Relaxed surfaces of AgMnTeO6 (P-31c)

Miller indices refer to the conventional cell with roughly a = 5.2 Å, c = 9.7 Å. A slab's termination, or an adsorbate's site, needn't be the most stable one. Unless it was free, the lattice is the bulk crystal's, which may come from another functional.

A (0001) slab with N added as an adsorbate (4 Ag, 4 Mn, 1 N, 24 O and 4 Te atoms, net moment 5.3 μB), relaxed in RPBE with the first 25 atoms held:
37
Lattice="5.1539 0 0 0 8.9268 0 0 0 24.5815" pbc="T T F"
Ag 0.004 8.916 6.329
O 2.032 0.044 7.38
O 4.114 1.719 7.388
O 1.619 2.689 7.4
O 4.57 4.514 7.408
O 1.512 6.197 7.396
O 4.17 7.159 7.383
Mn 2.568 1.514 8.499
Te 0.01 2.989 8.467
Mn 0.008 5.921 8.46
Te 2.567 7.425 8.507
O 3.206 0.04 9.575
O 1.009 1.667 9.575
O 3.516 2.756 9.575
O 0.629 4.504 9.575
O 3.586 6.13 9.575
O 0.939 7.22 9.575
Ag 0 0 11.041
Ag 2.577 4.463 11.041
O 4.215 1.707 12.507
O 1.568 2.797 12.507
O 4.525 4.423 12.507
O 1.638 6.17 12.507
O 4.145 7.26 12.507
O 1.948 8.886 12.507
Te 2.566 1.481 13.61
Mn 0.017 2.95 13.583
Te 0.011 5.953 13.58
Mn 2.57 7.466 13.631
O 0.948 1.772 14.678
O 3.577 2.792 14.673
O 0.585 4.416 14.685
O 3.55 6.193 14.678
O 1.069 7.202 14.676
O 3.165 8.877 14.67
Ag 2.642 4.366 15.944
N 2.112 5.224 17.678

A (0001) slab with N added as an adsorbate (4 Ag, 4 Mn, 1 N, 24 O and 4 Te atoms, net moment 9 μB), relaxed in RPBE with the first 25 atoms held:
37
Lattice="5.1539 0 0 0 8.9268 0 0 0 24.5815" pbc="T T F"
Ag 0.004 8.916 6.329
O 2.032 0.044 7.38
O 4.114 1.719 7.388
O 1.619 2.689 7.4
O 4.57 4.514 7.408
O 1.512 6.197 7.396
O 4.17 7.159 7.383
Mn 2.568 1.514 8.499
Te 0.01 2.989 8.467
Mn 0.008 5.921 8.46
Te 2.567 7.425 8.507
O 3.206 0.04 9.575
O 1.009 1.667 9.575
O 3.516 2.756 9.575
O 0.629 4.504 9.575
O 3.586 6.13 9.575
O 0.939 7.22 9.575
Ag 0 0 11.041
Ag 2.577 4.463 11.041
O 4.215 1.707 12.507
O 1.568 2.797 12.507
O 4.525 4.423 12.507
O 1.638 6.17 12.507
O 4.145 7.26 12.507
O 1.948 8.886 12.507
Mn 2.715 7.549 13.402
Te 2.585 1.507 13.598
Mn 0.029 2.874 13.622
Te 0.134 5.782 13.653
O 3.177 8.812 14.602
O 0.967 1.605 14.663
O 3.608 2.698 14.746
O 0.657 4.215 14.769
O 2.799 6.22 14.9
Ag 2.388 3.841 16.288
N 3.054 6.181 16.263
O 3.932 6.871 16.694

A (0001) slab (4 Ag, 4 Mn, 24 O and 4 Te atoms, net moment 8 μB), relaxed in RPBE with the first 25 atoms held:
36
Lattice="5.1539 0 0 0 8.9268 0 0 0 24.5815" pbc="T T F"
Ag 0.004 8.916 6.329
O 2.032 0.044 7.38
O 4.114 1.719 7.388
O 1.619 2.689 7.4
O 4.57 4.514 7.408
O 1.512 6.197 7.396
O 4.17 7.159 7.383
Mn 2.568 1.514 8.499
Te 0.01 2.989 8.467
Mn 0.008 5.921 8.46
Te 2.567 7.425 8.507
O 3.206 0.04 9.575
O 1.009 1.667 9.575
O 3.516 2.756 9.575
O 0.629 4.504 9.575
O 3.586 6.13 9.575
O 0.939 7.22 9.575
Ag 0 0 11.041
Ag 2.577 4.463 11.041
O 4.215 1.707 12.507
O 1.568 2.797 12.507
O 4.525 4.423 12.507
O 1.638 6.17 12.507
O 4.145 7.26 12.507
O 1.948 8.886 12.507
Te 2.567 1.476 13.614
Mn 0.009 2.949 13.583
Te 0.01 5.965 13.573
Mn 2.569 7.47 13.622
O 0.958 1.775 14.682
O 3.617 2.744 14.695
O 0.545 4.421 14.702
O 3.561 6.234 14.698
O 1.066 7.193 14.684
O 3.16 8.876 14.674
Ag 2.573 4.475 15.748

A (0001) slab (8 Ag, 8 Mn, 48 O and 8 Te atoms, net moment 16 μB), relaxed in r2SCAN with the first 38 atoms held:
72
Lattice="5.0561 0 0 0 8.7574 0 0 0 33.4738" pbc="T T F"
Ag 0 0 11.968
Ag 2.528 4.379 11.968
O 4.142 1.637 13.304
O 1.568 2.768 13.304
O 4.403 4.352 13.304
O 1.613 6.016 13.304
O 4.096 7.147 13.304
O 1.875 8.731 13.304
Te 2.528 1.46 14.353
Mn 0 2.919 14.353
Te 0 5.838 14.353
Mn 2.528 7.298 14.353
O 0.915 1.637 15.401
O 3.489 2.768 15.401
O 0.653 4.352 15.401
O 3.443 6.016 15.401
O 0.961 7.147 15.401
O 3.181 8.731 15.401
Ag 0 0 16.737
Ag 2.528 4.379 16.737
O 1.875 0.027 18.072
O 4.096 1.611 18.072
O 1.613 2.742 18.072
O 4.403 4.405 18.072
O 1.568 5.989 18.072
O 4.142 7.12 18.072
Mn 2.528 1.46 19.121
Te 0 2.919 19.121
Mn 0 5.838 19.121
Te 2.528 7.298 19.121
O 3.181 0.027 20.17
O 0.961 1.611 20.17
O 3.443 2.742 20.17
O 0.653 4.405 20.17
O 3.489 5.989 20.17
O 0.915 7.12 20.17
Ag 0 0 21.505
Ag 2.528 4.379 21.505
Ag 0.001 8.741 7.553
O 1.986 0.025 8.544
O 4.05 1.685 8.55
O 1.591 2.671 8.57
O 4.45 4.425 8.603
O 1.504 6.054 8.595
O 4.09 7.032 8.577
Mn 2.525 1.48 9.617
Te 0.013 2.94 9.603
Mn 5.053 5.816 9.627
Te 2.51 7.276 9.648
O 3.203 0.016 10.672
O 0.945 1.59 10.673
O 3.449 2.74 10.684
O 0.673 4.405 10.714
O 3.47 5.973 10.718
O 0.889 7.163 10.707
O 4.136 1.638 22.79
O 1.583 2.789 22.801
O 4.381 4.363 22.802
O 1.639 5.973 22.767
O 4.114 7.163 22.756
O 1.855 8.731 22.759
Te 0.018 5.86 23.826
Mn 2.531 7.32 23.847
Te 2.515 1.439 23.871
Mn 0.003 2.899 23.856
O 0.937 1.708 24.904
O 3.534 2.694 24.924
O 0.542 4.354 24.929
O 3.494 6.104 24.897
O 1.024 7.082 24.878
O 3.135 8.711 24.87
Ag 2.527 4.395 25.92

A (10-12) slab (8 Ag, 8 Mn, 48 O and 8 Te atoms, net moment 16 μB), relaxed in r2SCAN with the first 36 atoms held:
72
Lattice="5.0561 0 0 0 12.9477 0 0 0 28.6803" pbc="T T F"
O 4.142 3.389 11.612
O 1.568 9.881 11.592
O 3.181 6.059 11.805
O 0.653 12.497 11.844
Te 2.528 4.281 12.19
Mn 0 10.755 12.19
O 1.568 2.624 12.445
O 4.142 9.116 12.425
Ag 2.528 0.551 12.728
Ag 0 7.025 12.728
O 0.915 4.934 13.03
O 3.489 11.425 13.011
Mn 0 3.294 13.265
Te 2.528 9.768 13.265
O 4.403 1.552 13.611
O 1.875 7.99 13.65
O 0.915 10.66 13.844
O 3.489 4.169 13.863
O 1.613 0.427 14.837
O 4.096 6.919 14.817
O 0.653 3.097 15.03
O 3.181 9.535 15.069
Te 0 1.32 15.415
Mn 2.528 7.793 15.415
O 1.613 6.154 15.65
O 4.096 12.61 15.67
Ag 2.528 4.063 15.953
Ag 0 10.537 15.953
O 0.961 8.464 16.236
O 3.443 1.972 16.255
Mn 2.528 0.332 16.49
Te 0 6.806 16.49
O 1.875 11.538 16.837
O 4.403 5.029 16.876
O 0.961 1.207 17.088
O 3.443 7.699 17.069
O 2.287 1.429 7.176
O 2.947 2.232 7.946
O 4.101 12.696 8.346
O 1.666 6.08 8.37
Te 0.07 7.136 8.816
Mn 2.582 0.597 8.923
O 4.144 5.529 9.145
O 1.636 11.938 9.142
Ag 0.068 3.477 9.538
O 0.985 1.355 9.618
O 3.38 7.867 9.637
Ag 2.535 9.885 9.585
Mn 2.548 6.233 9.964
Te 0.032 12.666 9.994
O 1.94 4.481 10.381
O 4.472 10.895 10.407
O 0.96 7.168 10.513
O 3.478 0.665 10.557
O 4.106 10.423 18.124
O 1.568 3.92 18.167
O 3.112 0.193 18.274
O 0.588 6.606 18.3
Mn 5.037 4.854 18.716
Te 2.496 11.369 18.686
O 4.205 3.22 19.044
Ag 5.049 1.202 19.096
Ag 2.46 7.61 19.142
O 1.543 9.733 19.062
O 3.44 5.558 19.535
O 0.892 12.098 19.538
Mn 5.002 10.491 19.757
Te 2.459 3.951 19.865
O 0.862 5.008 20.31
O 3.483 11.34 20.335
O 4.638 8.855 20.735
O 0.241 9.659 21.504

A (10-13) slab (8 Ag, 8 Mn, 48 O and 8 Te atoms, net moment 16 μB), relaxed in r2SCAN with the first 29 atoms held:
72
Lattice="5.0561 0 0 2.528 16.233 0 0 0 25.781" pbc="T T F"
O 0.961 6.122 10.864
O 4.142 2.261 11.074
O 4.403 9.909 11.414
Te 5.056 11.728 11.39
O 6.017 13.403 11.47
Ag 5.056 15.491 11.604
O 1.568 1.346 11.739
Te 2.528 3.021 11.819
O 3.181 4.84 11.794
O 3.443 12.488 12.134
O 1.568 8.628 12.345
O 4.403 0.064 12.669
Mn 5.056 1.84 12.676
O 0.915 3.494 12.772
Ag 5.056 5.603 12.89
O 4.142 7.712 13.009
Mn 5.056 9.366 13.105
O 5.709 11.142 13.112
O 3.489 2.578 13.436
O 4.142 14.951 13.647
O 1.875 6.366 13.987
Te 2.528 8.185 13.962
O 3.489 9.86 14.042
Ag 2.528 11.948 14.177
O 6.624 14.036 14.311
O 0.653 1.296 14.367
Te 2.528 15.711 14.391
O 5.971 8.945 14.707
O 4.096 5.084 14.917
O 6.635 15.847 7.25
O 4.224 15.06 7.683
O 3.237 2.012 8.029
Ag 5.08 13.008 7.981
Mn 2.749 0.443 8.142
O 1.559 5.746 8.474
Te 2.673 15.357 8.746
O 7.12 13.519 8.752
O 1.034 0.851 8.884
O 5.602 8.341 8.929
Ag 5.021 2.849 8.993
O 4.089 4.974 9.03
Te 5.113 6.622 9.296
O 6.09 16.075 9.62
O 4.074 12.104 9.77
Mn 2.518 5.378 10.033
O 1.879 3.607 10.076
O 3.395 7.085 10.069
Ag 2.461 9.156 10.232
O 6.66 11.282 10.368
Mn 2.561 12.93 10.519
O 3.297 14.715 10.475
O 4.346 12.723 15.277
Mn 5.015 14.534 15.291
O 5.968 16.191 15.374
Ag 2.561 2.021 15.544
O 1.647 4.088 15.724
Mn 2.516 5.813 15.744
O 3.101 7.596 15.723
O 3.507 15.31 15.989
O 6.71 11.261 16.26
Te 4.974 4.556 16.484
O 5.998 6.217 16.733
Ag 5.06 8.337 16.729
O 4.444 2.829 16.772
O 4.157 10.451 16.845
Te 5.043 12.146 17.007
O 5.652 13.929 16.955
O 3.475 5.44 17.304
Mn 2.497 10.966 17.79
O 3.497 12.381 18.174
O 2.491 9.528 18.417
O 6.124 11.713 18.549

A (2-1-11) slab (10 Ag, 10 Mn, 60 O and 10 Te atoms, net moment 26 μB), relaxed in r2SCAN with the first 34 atoms held:
90
Lattice="8.7574 0 0 4.3787 9.8663 0 0 0 26.3293" pbc="T T F"
O 8.784 7.112 11.154
O 11.499 7.045 11.407
Mn 2.919 1.009 11.476
Te 5.838 1.009 11.476
O 7.12 4.839 11.545
O 10.368 4.851 11.501
O 5.989 7.034 11.452
O 4.405 4.772 11.798
Ag 8.757 3.314 12.087
O 4.352 1.855 12.376
O 1.637 1.788 12.629
O 7.147 1.777 12.674
Te 2.919 5.618 12.698
Mn 5.838 5.618 12.698
O 7.147 9.46 12.723
O 10.395 9.448 12.767
O 4.352 9.381 13.02
Ag 8.757 7.923 13.309
O 4.405 6.465 13.598
Te 1.46 0.361 13.92
Mn 7.298 0.361 13.92
O 5.989 4.203 13.945
O 7.12 6.398 13.851
O 10.368 6.386 13.895
O 2.742 4.191 13.989
O 8.784 4.124 14.242
Ag 4.379 2.666 14.531
O 8.731 1.208 14.82
O 2.768 1.129 15.117
O 6.016 1.141 15.073
Te 7.298 4.971 15.142
Mn 10.217 4.971 15.142
O 6.016 8.8 15.211
O 11.525 8.812 15.167
O 6.408 3.602 6.271
O 5.249 3.484 6.623
O 1.493 3.04 7.554
O 6.322 0.722 7.84
O 2.663 0.403 7.912
Ag 8.06 3.913 7.913
Te 3.029 6.742 7.866
O 8.943 0.459 8.143
Ag 9.036 9.303 8.408
Mn 5.849 8.888 8.456
O 4.503 7.597 8.598
Te 1.586 1.76 8.848
O 10.44 7.619 8.846
O 7.225 7.725 8.922
Mn 7.385 1.189 9.032
O 6.196 5.165 9.006
O 2.875 5.388 9.137
O 8.826 5.479 9.34
O 8.69 2.396 9.696
Ag 4.569 3.855 9.667
O 6.133 2.242 10.031
O 2.884 2.428 10.101
Te 7.257 6.237 10.172
O 1.625 0.298 10.282
Mn 10.199 6.265 10.3
O 7.176 0.027 10.353
O 4.364 0.144 10.612
Ag 4.417 8.493 10.991
O 8.697 8.746 15.495
Ag 4.338 7.377 15.715
O 8.736 5.819 16.037
O 2.711 5.911 16.227
O 5.956 5.863 16.33
Mn 7.317 9.641 16.351
Te 10.213 9.586 16.401
O 7.001 3.66 16.627
O 1.704 3.771 16.595
Ag 8.793 2.172 16.922
O 4.366 0.581 17.28
O 1.679 0.713 17.55
O 7.261 0.183 17.612
Mn 5.953 4.679 17.638
O 10.233 8.039 17.633
O 4.37 4.062 17.718
O 7.032 8.306 17.817
Te 2.577 4.962 17.922
Ag 8.437 6.782 18.201
Mn 11.925 8.278 18.362
O 3.509 6.474 18.675
O 9.693 5.348 18.787
O 6.706 5.318 18.896
Te 6.331 9.553 19.091
O 2.503 3.759 19.376
O 4.658 8.844 19.391
O 8.489 2.407 19.533
O 7.355 2.389 19.952

A (10-11) slab (6 Ag, 6 Mn, 36 O and 6 Te atoms, net moment 12 μB), relaxed in r2SCAN with the first 20 atoms held:
54
Lattice="5.0561 0 0 2.528 10.4941 0 0 0 26.1853" pbc="T T F"
O 3.489 0.621 11.027
O 6.67 8.737 11.179
O 5.709 5.637 11.528
Te 5.056 9.616 11.778
O 0.915 0.149 12.054
Ag 2.528 6.84 12.11
O 1.613 3.037 12.165
Te 5.056 4.064 12.441
O 4.403 8.043 12.691
O 3.443 4.943 13.04
O 4.096 2.565 13.193
O 5.709 9.949 13.566
Mn 2.528 3.455 13.768
Ag 5.056 0.679 14.1
O 6.017 4.471 14.068
O 6.624 7.382 14.131
Mn 5.056 8.398 14.431
O 1.875 1.904 14.633
O 3.489 9.288 15.006
O 4.142 6.91 15.159
O 4.473 1.656 6.684
O 4.251 10.123 6.992
O 3.138 7.231 7.345
Te 0.305 0.515 7.712
Ag 5.033 8.386 8.034
O 4.177 4.759 8.199
Te 2.672 5.895 8.507
O 6.856 9.76 8.678
O 6.011 6.691 8.959
O 1.646 4.346 9.104
O 0.771 1.205 9.418
Mn 5.115 5.202 9.752
Ag 2.585 2.494 10.087
O 3.582 6.293 10.107
O 4.08 9.19 10.174
Mn 2.536 10.196 10.477
O 4.451 3.69 10.633
O 3.111 3.861 15.537
Te 2.531 7.814 15.719
O 5.989 8.807 16.038
Ag 5.024 5.002 16.105
O 4.041 1.215 16.154
Te 2.417 2.328 16.458
O 1.828 6.31 16.878
O 0.827 3.169 17.128
O 1.52 0.813 17.26
O 3.198 8.208 17.579
Mn 4.859 1.578 17.695
O 3.473 2.708 18.016
Ag 5.17 9.641 18.158
Mn 2.211 7.037 18.446
O 4.476 0.31 18.67
O 6.009 7.797 19.08
O 3.062 6.129 19.378
